Relaxed structures from a DFT study of these cases:
- H2O adsorbed on a full inhibitor layer of bis(dimethylamino)dimethylsilane (bound by SiMe2(NMe2)2 + H* → SiC4H12N* + C2H7N; 3.1 per nm²) on amorphous Ta2O5 with 4.7 OH per nm²
- the reaction C4H12NOSi* + H2O → C4H13NOSi + OH* at a full inhibitor layer of bis(dimethylamino)dimethylsilane (bound by SiMe2(NMe2)2 + H* → SiC4H12N* + C2H7N; 3.1 per nm²) on amorphous Ta2O5 with 4.7 OH per nm²
- the reaction C4H12NSi* + H2O → C4H13NOSi + H* at a full inhibitor layer of bis(dimethylamino)dimethylsilane (bound by SiMe2(NMe2)2 + H* → SiC4H12N* + C2H7N; 3.1 per nm²) on amorphous Ta2O5 with 4.7 OH per nm²

They can include metastable forms and reference structures, such as a clean host or a free molecule. Learned potentials proposed many of the starting structures, and made any amorphous part.

A slab (C16H58N4O67Si4Ta24), relaxed in r2SCAN+rVV10 with the first 49 atoms held:
173
Lattice="11.1278 0 0 -0.443 11.4116 0 0 0 32.5" pbc="T T F"
H 3.724 9.519 6
H 2.882 7.387 6.176
O 2.842 9.295 6.318
O 2.924 6.495 6.567
H 0.595 9.244 6.573
H 1.854 0.684 7.546
O 0.745 9.534 7.479
H 6.773 5.905 7.679
O 9.882 7.999 7.74
O 7.698 6.181 7.752
O 4.599 10.291 7.785
O 2.536 0.328 8.125
O 4.84 5.154 8.054
Ta 2.679 9.712 8.248
Ta 3.183 6.081 8.387
O 7.596 0.341 8.471
O 9.711 10.951 8.577
H 5.228 4.593 8.747
O 1.61 5.16 8.701
O 10.525 2.332 8.774
O 10.202 5.142 8.752
Ta 9.133 6.652 8.841
O 3.209 7.957 8.753
Ta 5.841 0.005 9.033
O 1.934 2.64 8.963
Ta 10.502 9.309 9.037
O 4.866 1.625 9.154
Ta 9.224 1.087 9.33
Ta 0.371 3.85 9.551
O 7.918 2.576 9.663
O 1.227 9.525 9.707
Ta 3.028 1.444 9.814
O 8.508 8.423 9.819
O 3.427 10.754 9.916
O -0.254 7.551 10.129
O 3.652 5.793 10.381
O 8.093 5.995 10.474
O 5.946 4.169 10.618
O 5.814 10.594 10.649
Ta 7.89 4.029 10.814
O 9.86 3.814 10.904
O 9.649 0.663 11.041
O 5.704 8.032 10.97
O 10.435 9.963 11.014
O 1.763 1.004 11.234
O 3.557 2.826 11.165
O 1.224 3.877 11.188
Ta 7.494 7.897 11.373
O 2.809 8.551 11.393
Ta 4.336 4.612 11.547
Ta 0.819 8.478 11.532
Ta 4.373 9.522 11.651
Ta 0.214 0.02 12.216
O 1.313 6.755 12.384
O -0.065 2.048 12.512
O 7.763 9.388 12.468
O 8.014 3.563 12.602
O 3.731 11.157 12.585
Ta 1.939 2.699 12.705
O 1.01 10.01 12.702
O 10.327 8.091 12.786
O 5.401 5.487 12.882
O 10.034 5.458 12.926
Ta 10.06 3.614 12.971
O 2.94 4.595 12.95
O 7.74 6.812 12.986
O 4.803 8.918 13.368
O 1.559 0.877 13.699
O 9.724 11.103 13.716
O 3.473 2.299 13.805
O 0.807 3.913 13.836
Ta 1.757 5.878 13.931
Ta 9.679 6.974 14.095
Ta 3.416 0.34 14.17
Ta 8.218 10.132 14.187
O 6.77 11.272 14.2
Ta 6.55 5.892 14.316
O 3 7.093 14.51
O 9.456 3.12 14.724
O 8.658 8.413 14.947
O 0.192 6.545 14.961
O 2.919 9.988 15.01
O 8.385 5.61 15.106
O 4.912 0.769 15.323
O 6.304 4.237 15.263
O 5.672 7.127 15.287
Ta 4.166 8.557 15.257
H 3.215 3.925 15.411
O 2.672 4.677 15.705
H -0.003 10.052 15.718
Ta 8.029 3.621 15.849
H 1.371 0.944 15.919
O 5.488 9.712 16.034
Ta 6.491 0.137 16.079
O 2.271 0.707 16.186
O 7.436 1.905 16.176
O 8.088 10.706 16.242
H 10.51 1.574 16.435
H 3.154 5.12 16.422
H 1.762 11.22 16.541
H 10.583 8.717 16.73
C -0.342 9.786 16.725
H 0.306 5.087 16.806
O 3.545 7.993 16.988
H 3.723 2.179 17.128
H 5.129 3.21 17.062
H 9.226 7.06 17.255
Si 9.333 10.799 17.329
C 10.365 1.152 17.437
H 0.494 9.938 17.419
H 0.303 3.512 17.569
O 8.574 4.128 17.56
C 4.429 2.73 17.749
H 5.661 6.49 17.663
C 0.204 4.579 17.767
O 5.987 0.385 17.912
H 9.624 1.773 17.945
H 0.178 1.238 17.987
H 0.89 7.261 18.014
H 7.017 9.333 18.237
H 3.877 3.506 18.28
C 9.121 6.752 18.297
H 1.04 4.887 18.396
H 5.748 4.947 18.53
Si 9.678 4.997 18.491
H 8.058 6.84 18.528
Si 3.274 7.621 18.549
C 5.404 5.983 18.595
H 2.53 1.158 18.696
N 3.958 6.03 18.822
Si 5.312 1.547 18.883
H 9.669 7.462 18.919
C 1.444 7.608 18.887
N 8.768 10.305 18.868
H 1.108 8.624 19.11
H 7.383 2.844 19.199
C 7.52 9.638 19.156
H 3.965 9.887 19.322
H 5.964 6.461 19.417
C 2.751 0.782 19.695
H 1.163 6.987 19.741
H 5.188 8.689 19.698
C 4.112 8.857 19.657
H 6.835 10.296 19.708
H 1.998 11.136 19.74
H 7.689 8.74 19.767
H 10.455 11.14 19.811
C 6.718 2.28 19.857
H 11.002 2.979 19.912
N 4.153 0.943 20.005
H 4.029 4.382 20.133
N 9.632 4.552 20.141
C 3.638 5.405 20.101
C 9.528 10.616 20.058
H 7.316 1.492 20.324
H 2.559 5.35 20.25
H 2.121 1.332 20.41
H 6.365 2.951 20.643
C 10.298 3.369 20.647
H 9.801 9.704 20.61
H 8.256 6.034 20.705
H 3.725 8.769 20.677
H 8.959 11.259 20.746
H 9.584 2.569 20.891
H 4.079 5.943 20.957
C 8.739 5.147 21.114
C 4.465 0.555 21.364
H 7.953 4.448 21.43
H 5.537 0.604 21.549
H 10.859 3.602 21.562
H 3.697 10.939 21.572
H 9.293 5.449 22.012
H 3.964 1.213 22.09

A slab (C16H58N4O67Si4Ta24), relaxed in r2SCAN+rVV10 with the first 49 atoms held:
173
Lattice="11.1278 0 0 -0.443 11.4116 0 0 0 32.5" pbc="T T F"
H 3.724 9.519 6
H 2.882 7.387 6.176
O 2.842 9.295 6.318
O 2.924 6.495 6.567
H 0.595 9.244 6.573
H 1.854 0.684 7.546
O 0.745 9.534 7.479
H 6.773 5.905 7.679
O 9.882 7.999 7.74
O 7.698 6.181 7.752
O 4.599 10.291 7.785
O 2.536 0.328 8.125
O 4.84 5.154 8.054
Ta 2.679 9.712 8.248
Ta 3.183 6.081 8.387
O 7.596 0.341 8.471
O 9.711 10.951 8.577
H 5.228 4.593 8.747
O 1.61 5.16 8.701
O 10.525 2.332 8.774
O 10.202 5.142 8.752
Ta 9.133 6.652 8.841
O 3.209 7.957 8.753
Ta 5.841 0.005 9.033
O 1.934 2.64 8.963
Ta 10.502 9.309 9.037
O 4.866 1.625 9.154
Ta 9.224 1.087 9.33
Ta 0.371 3.85 9.551
O 7.918 2.576 9.663
O 1.227 9.525 9.707
Ta 3.028 1.444 9.814
O 8.508 8.423 9.819
O 3.427 10.754 9.916
O -0.254 7.551 10.129
O 3.652 5.793 10.381
O 8.093 5.995 10.474
O 5.946 4.169 10.618
O 5.814 10.594 10.649
Ta 7.89 4.029 10.814
O 9.86 3.814 10.904
O 9.649 0.663 11.041
O 5.704 8.032 10.97
O 10.435 9.963 11.014
O 1.763 1.004 11.234
O 3.557 2.826 11.165
O 1.224 3.877 11.188
Ta 7.494 7.897 11.373
O 2.809 8.551 11.393
Ta 4.336 4.612 11.547
Ta 0.819 8.478 11.533
Ta 4.372 9.523 11.651
Ta 0.215 0.021 12.215
O 1.315 6.757 12.389
O -0.065 2.048 12.512
O 7.763 9.388 12.468
O 8.014 3.563 12.602
O 3.731 11.159 12.586
Ta 1.939 2.7 12.706
O 1.01 10.01 12.701
O 10.328 8.09 12.787
O 5.402 5.487 12.883
O 10.034 5.458 12.925
Ta 10.06 3.614 12.97
O 2.941 4.596 12.95
O 7.74 6.811 12.986
O 4.801 8.919 13.368
O 1.56 0.876 13.697
O 9.725 11.102 13.715
O 3.47 2.303 13.81
O 0.807 3.913 13.836
Ta 1.759 5.878 13.935
Ta 9.68 6.973 14.094
Ta 3.417 0.341 14.171
Ta 8.219 10.132 14.186
O 6.774 11.277 14.198
Ta 6.549 5.892 14.316
O 2.998 7.095 14.518
O 9.457 3.119 14.724
O 8.66 8.412 14.946
O 0.191 6.54 14.964
O 2.918 9.991 15.012
O 8.385 5.609 15.105
O 4.914 0.772 15.323
O 6.304 4.238 15.267
O 5.671 7.129 15.285
Ta 4.166 8.56 15.259
H 3.224 3.92 15.404
O 2.681 4.671 15.7
H -0.001 10.079 15.709
Ta 8.031 3.623 15.849
H 1.38 0.997 15.91
O 5.493 9.714 16.028
Ta 6.494 0.139 16.076
O 2.265 0.717 16.187
O 7.438 1.907 16.175
O 8.089 10.704 16.24
H 3.15 5.102 16.433
H 10.498 1.581 16.476
H 1.713 11.227 16.523
H 10.604 8.725 16.704
C -0.333 9.796 16.714
H 0.298 4.968 16.784
O 3.555 8.003 16.994
H 5.122 3.188 17.062
H 3.717 2.156 17.155
H 9.306 7.055 17.222
Si 9.33 10.786 17.331
H 0.502 9.945 17.409
C 10.349 1.142 17.469
O 8.58 4.127 17.56
H 5.651 6.471 17.635
H 0.328 3.468 17.688
C 4.431 2.713 17.762
C 0.212 4.548 17.788
O 5.999 0.378 17.912
H 0.159 1.22 18.026
H 9.603 1.752 17.984
H 0.897 7.257 18.014
H 6.997 9.329 18.234
H 3.885 3.493 18.294
C 9.149 6.756 18.26
H 1.047 4.924 18.38
H 8.077 6.854 18.439
H 5.739 4.93 18.507
Si 9.684 4.998 18.488
C 5.401 5.968 18.571
Si 3.281 7.619 18.552
H 2.558 1.081 18.71
N 3.957 6.022 18.811
Si 5.329 1.537 18.891
H 9.674 7.467 18.899
C 1.449 7.613 18.884
N 8.775 10.254 18.861
H 1.116 8.633 19.093
H 7.397 2.841 19.188
C 7.512 9.618 19.152
H 4.014 9.871 19.331
H 5.971 6.446 19.386
C 2.783 0.745 19.722
H 1.164 7.005 19.745
C 4.119 8.84 19.678
H 6.844 10.287 19.71
H 5.188 8.64 19.759
H 7.664 8.713 19.758
H 10.505 11.008 19.793
H 2.039 11.1 19.808
C 6.742 2.273 19.852
N 4.184 0.927 20.025
H 10.972 2.991 19.968
C 9.551 10.539 20.047
H 4.025 4.377 20.127
N 9.616 4.583 20.146
C 3.645 5.403 20.096
H 7.349 1.485 20.309
H 2.567 5.361 20.257
H 2.148 1.318 20.416
H 6.398 2.941 20.645
H 9.774 9.62 20.608
C 10.268 3.408 20.688
H 8.252 6.093 20.66
H 3.695 8.772 20.684
H 9.02 11.221 20.729
H 9.544 2.623 20.95
H 4.102 5.939 20.945
C 8.715 5.207 21.093
C 4.503 0.561 21.388
H 7.914 4.525 21.408
H 5.572 0.652 21.577
H 10.826 3.661 21.599
H 3.772 10.936 21.603
H 9.259 5.518 21.995
H 3.975 1.206 22.105

A slab (C16H56N4O66Si4Ta24), relaxed in r2SCAN+rVV10 with the first 49 atoms held:
170
Lattice="11.1278 0 0 -0.443 11.4116 0 0 0 32.5" pbc="T T F"
H 3.724 9.519 6
H 2.882 7.387 6.176
O 2.842 9.295 6.318
O 2.924 6.495 6.567
H 0.595 9.244 6.573
H 1.854 0.684 7.546
O 0.745 9.534 7.479
H 6.773 5.905 7.679
O 9.882 7.999 7.74
O 7.698 6.181 7.752
O 4.599 10.291 7.785
O 2.536 0.328 8.125
O 4.84 5.154 8.054
Ta 2.679 9.712 8.248
Ta 3.183 6.081 8.387
O 7.596 0.341 8.471
O 9.711 10.951 8.577
H 5.228 4.593 8.747
O 1.61 5.16 8.701
O 10.525 2.332 8.774
O 10.202 5.142 8.752
Ta 9.133 6.652 8.841
O 3.209 7.957 8.753
Ta 5.841 0.005 9.033
O 1.934 2.64 8.963
Ta 10.502 9.309 9.037
O 4.866 1.625 9.154
Ta 9.224 1.087 9.33
Ta 0.371 3.85 9.551
O 7.918 2.576 9.663
O 1.227 9.525 9.707
Ta 3.028 1.444 9.814
O 8.508 8.423 9.819
O 3.427 10.754 9.916
O -0.254 7.551 10.129
O 3.652 5.793 10.381
O 8.093 5.995 10.474
O 5.946 4.169 10.618
O 5.814 10.594 10.649
Ta 7.89 4.029 10.814
O 9.86 3.814 10.904
O 9.649 0.663 11.041
O 5.704 8.032 10.97
O 10.435 9.963 11.014
O 1.763 1.004 11.234
O 3.557 2.826 11.165
O 1.224 3.877 11.188
Ta 7.494 7.897 11.373
O 2.809 8.551 11.393
Ta 4.334 4.613 11.547
Ta 0.817 8.469 11.532
Ta 4.385 9.504 11.62
Ta 0.22 0.01 12.223
O 1.291 6.744 12.375
O -0.046 2.031 12.548
O 7.749 9.389 12.462
O 3.788 11.2 12.515
O 8.005 3.54 12.592
Ta 1.947 2.712 12.721
O 1.018 10.01 12.699
O 10.313 8.089 12.782
O 9.997 5.449 12.949
O 5.387 5.533 12.857
Ta 10.056 3.605 12.972
O 2.94 4.602 12.969
O 7.73 6.817 12.982
O 4.788 8.951 13.353
O 3.533 2.303 13.739
O 9.704 11.101 13.693
O 1.613 0.872 13.764
O 0.794 3.925 13.828
Ta 1.747 5.893 13.944
Ta 3.472 0.351 14.081
Ta 9.662 6.983 14.096
Ta 8.195 10.147 14.192
O 6.715 11.259 14.197
Ta 6.517 5.929 14.307
O 2.978 7.148 14.461
O 9.413 3.141 14.717
O 8.622 8.421 14.933
O 0.177 6.561 14.954
O 2.89 10.063 14.996
O 8.338 5.627 15.116
O 6.243 4.247 15.201
Ta 4.119 8.608 15.233
O 5.617 7.148 15.279
O 4.837 0.785 15.417
H 3.294 4.142 15.481
H -0.004 9.988 15.605
O 2.602 4.766 15.744
Ta 7.953 3.63 15.812
O 5.477 9.709 16.002
Ta 6.467 0.142 16.08
H 10.736 1.524 16.13
O 7.356 1.917 16.145
O 8.115 10.762 16.206
H -0.121 4.421 16.46
H 2.849 5.169 16.636
C -0.308 9.795 16.639
H 10.606 8.732 16.743
O 3.463 8.061 16.951
C 10.551 1.224 17.165
H 5.268 5.892 17.209
H 9.001 7.103 17.194
Si 9.434 10.904 17.221
H 0.573 10.011 17.254
H 3.616 2.096 17.483
C 0.039 4.65 17.515
H 0.705 5.512 17.549
H 9.859 1.938 17.615
O 8.4 4.129 17.555
H 4.831 4.219 17.59
H 0.38 1.294 17.691
H 3.119 0.442 17.778
O 6.066 0.252 17.95
H 0.572 3.8 17.942
C 4.826 5.247 17.968
N 3.449 5.676 18.25
C 8.993 6.775 18.235
H 7.28 9.334 18.233
C 3.494 1.346 18.269
Si 9.566 5.022 18.372
Si 3.314 7.431 18.435
H 0.844 7.442 18.505
H 7.956 6.859 18.569
H 6.469 3.046 18.831
H 9.597 7.474 18.816
N 8.88 10.562 18.81
H 5.458 5.272 18.866
H 2.73 1.695 18.967
Si 5.128 0.974 19.097
H 2.924 3.828 19.099
H 5.667 7.734 19.084
C 1.642 7.832 19.139
C 7.746 9.728 19.137
H 1.518 8.916 19.176
C 2.903 4.888 19.358
C 4.708 8.047 19.501
H 4.719 9.14 19.537
H 1.871 5.166 19.562
H 10.911 0.2 19.701
C 6.113 2.447 19.669
H 10.856 2.89 19.704
H 6.981 10.292 19.68
H 8.044 8.879 19.768
H 2.355 10.95 19.929
N 9.648 4.581 20.029
C 9.643 10.95 19.973
H 7.007 2.109 20.201
H 1.499 7.447 20.151
H 5.544 3.088 20.347
H 3.491 5.015 20.28
C 10.179 3.3 20.453
H 4.645 7.667 20.525
H 10.07 10.078 20.494
N 4.333 11.41 20.473
H 9.384 2.56 20.622
H 9.459 0.075 20.7
H 8.397 6.126 20.714
C 3.027 10.868 20.782
C 8.752 5.143 21.023
H 3.092 9.806 21.053
H 7.877 4.5 21.201
H 6.665 0.268 21.359
H 10.736 3.407 21.393
C 5.254 11.23 21.576
H 2.563 11.393 21.631
H 5.423 10.163 21.781
H 9.276 5.262 21.979
H 5.311 0.276 22.498

A slab (C12H45N3O66Si3Ta24), relaxed in r2SCAN+rVV10 with the first 49 atoms held:
153
Lattice="11.1278 0 0 -0.443 11.4116 0 0 0 32.5" pbc="T T F"
H 3.724 9.519 6
H 2.882 7.387 6.176
O 2.842 9.295 6.318
O 2.924 6.495 6.567
H 0.595 9.244 6.573
H 1.854 0.684 7.546
O 0.745 9.534 7.479
H 6.773 5.905 7.679
O 9.882 7.999 7.74
O 7.698 6.181 7.752
O 4.599 10.291 7.785
O 2.536 0.328 8.125
O 4.84 5.154 8.054
Ta 2.679 9.712 8.248
Ta 3.183 6.081 8.387
O 7.596 0.341 8.471
O 9.711 10.951 8.577
H 5.228 4.593 8.747
O 1.61 5.16 8.701
O 10.525 2.332 8.774
O 10.202 5.142 8.752
Ta 9.133 6.652 8.841
O 3.209 7.957 8.753
Ta 5.841 0.005 9.033
O 1.934 2.64 8.963
Ta 10.502 9.309 9.037
O 4.866 1.625 9.154
Ta 9.224 1.087 9.33
Ta 0.371 3.85 9.551
O 7.918 2.576 9.663
O 1.227 9.525 9.707
Ta 3.028 1.444 9.814
O 8.508 8.423 9.819
O 3.427 10.754 9.916
O -0.254 7.551 10.129
O 3.652 5.793 10.381
O 8.093 5.995 10.474
O 5.946 4.169 10.618
O 5.814 10.594 10.649
Ta 7.89 4.029 10.814
O 9.86 3.814 10.904
O 9.649 0.663 11.041
O 5.704 8.032 10.97
O 10.435 9.963 11.014
O 1.763 1.004 11.234
O 3.557 2.826 11.165
O 1.224 3.877 11.188
Ta 7.494 7.897 11.373
O 2.809 8.551 11.393
Ta 4.336 4.615 11.548
Ta 0.816 8.467 11.529
Ta 4.382 9.508 11.621
Ta 0.221 0.009 12.224
O 1.281 6.732 12.353
O -0.051 2.03 12.543
O 7.722 9.389 12.483
O 3.79 11.195 12.533
O 8.004 3.537 12.592
Ta 1.946 2.706 12.715
O 1.019 10.008 12.692
O 5.389 5.547 12.848
O 10.304 8.081 12.766
Ta 10.047 3.595 12.984
O 2.942 4.59 12.966
O 9.999 5.439 12.965
O 7.738 6.829 12.989
O 4.794 8.944 13.349
O 3.528 2.289 13.737
O 9.716 11.097 13.705
O 1.602 0.867 13.758
O 0.794 3.916 13.824
Ta 1.738 5.88 13.922
Ta 3.448 0.339 14.093
Ta 9.669 6.989 14.101
Ta 8.2 10.16 14.187
O 6.759 11.345 14.222
Ta 6.519 5.937 14.304
O 2.992 7.119 14.409
O 9.41 3.142 14.739
O 0.188 6.576 14.947
O 8.688 8.455 14.961
O 2.851 10.031 14.972
O 8.337 5.646 15.124
O 6.249 4.248 15.178
Ta 4.089 8.589 15.212
O 5.627 7.154 15.285
O 4.762 0.774 15.484
H 3.226 4.104 15.477
O 2.565 4.763 15.735
Ta 7.945 3.635 15.824
O 5.401 9.728 15.986
Ta 6.437 0.148 16.072
O 7.323 1.934 16.157
O 7.988 10.657 16.208
H 10.942 4.651 16.457
H 2.831 5.155 16.627
H 8.166 9.956 16.843
O 3.428 7.979 16.91
H 5.273 5.65 17.127
H 9.026 7.183 17.242
H 4.734 4.017 17.546
C -0.026 4.699 17.535
O 8.36 4.171 17.568
H 0.716 5.481 17.701
H 0.417 3.747 17.831
C 4.811 5.049 17.908
O 6.283 0.177 17.979
H 3.63 1.596 18.138
N 3.478 5.58 18.223
C 8.97 6.844 18.279
Si 9.507 5.069 18.401
Si 3.474 7.344 18.401
H 5.883 7.724 18.528
H 7.932 6.967 18.595
H 5.471 5.045 18.786
H 2.84 11.401 18.756
H 1.043 7.474 18.888
H 9.594 7.498 18.891
C 3.749 0.945 19.008
H 6.522 2.996 18.959
H 2.758 3.757 18.986
C 5.049 7.892 19.213
Si 5.567 0.724 19.348
C 2.885 4.795 19.308
C 1.958 7.858 19.345
H 1.896 8.949 19.332
H 5.023 8.965 19.424
H 1.907 5.184 19.585
H 10.899 3.006 19.748
H 3.2 1.391 19.84
C 6.419 2.316 19.804
N 9.594 4.627 20.055
H 5.254 7.358 20.146
H 7.431 2.102 20.159
H 3.526 4.787 20.203
H 7.39 10.866 20.206
H 1.982 7.538 20.389
C 10.263 3.43 20.524
H 5.888 2.834 20.608
N 5.333 10.966 20.593
H 8.239 6.096 20.705
H 9.547 2.655 20.832
C 6.672 10.573 20.976
C 8.71 5.181 21.062
H 6.741 9.483 21.091
H 3.335 10.858 21.212
H 7.916 4.474 21.341
H 10.894 3.656 21.394
C 4.329 10.567 21.55
H 4.328 9.475 21.682
H 6.984 11.029 21.927
H 9.272 5.426 21.973
H 4.497 11.014 22.541

A molecule (C4H13NOSi), relaxed in r2SCAN+rVV10:
20
C4H13NOSi
Si -0.326 0.221 -0.743
C 1.192 0.237 -1.819
H 1.566 -0.777 -1.981
H 0.976 0.667 -2.799
H 1.994 0.82 -1.364
C -0.937 1.952 -0.426
H -0.176 2.585 0.035
H -1.821 1.966 0.215
H -1.212 2.412 -1.378
C 0.141 0.107 2.026
N -0.103 -0.569 0.771
C 0.343 -1.949 0.787
H 1.211 0.137 2.283
H -0.227 1.131 1.992
H -0.375 -0.407 2.847
H 1.422 -2.034 0.986
H 0.136 -2.428 -0.171
H -0.18 -2.518 1.565
O -1.406 -0.657 -1.638
H -2.218 -0.897 -1.188
